Relaxed point defects in PrCuGaGe2 (I4mm)

Each is one defect in a periodic cell, named by the atoms that it adds and removes. Nearby atoms may have rearranged, and its site needn't be the most stable one. Unless it was free, the lattice is the bulk crystal's, which may come from another functional.

One interstitial H atom (Cu2Ga2Ge4HPr2), relaxed in r2SCAN with the lattice free:
11
Lattice="2.0389 -2.3997 -4.856 -0.0139 0.0909 -9.7514 4.2436 5.0412 -0.0257" pbc="T T T"
Ga 3.998 0.342 -13.61
H 2.079 -1.2 -9.995
Pr 4.038 0.247 -9.806
Pr 4.209 4.863 -9.804
Ge 2.016 0.426 -7.433
Ge 4.183 2.778 -7.311
Cu 4.108 0.52 -6.251
Cu 4.287 4.938 -6.194
Ga 4.313 4.867 -3.784
Ge 4.223 2.618 -2.474
Ge 1.966 0.658 -2.358
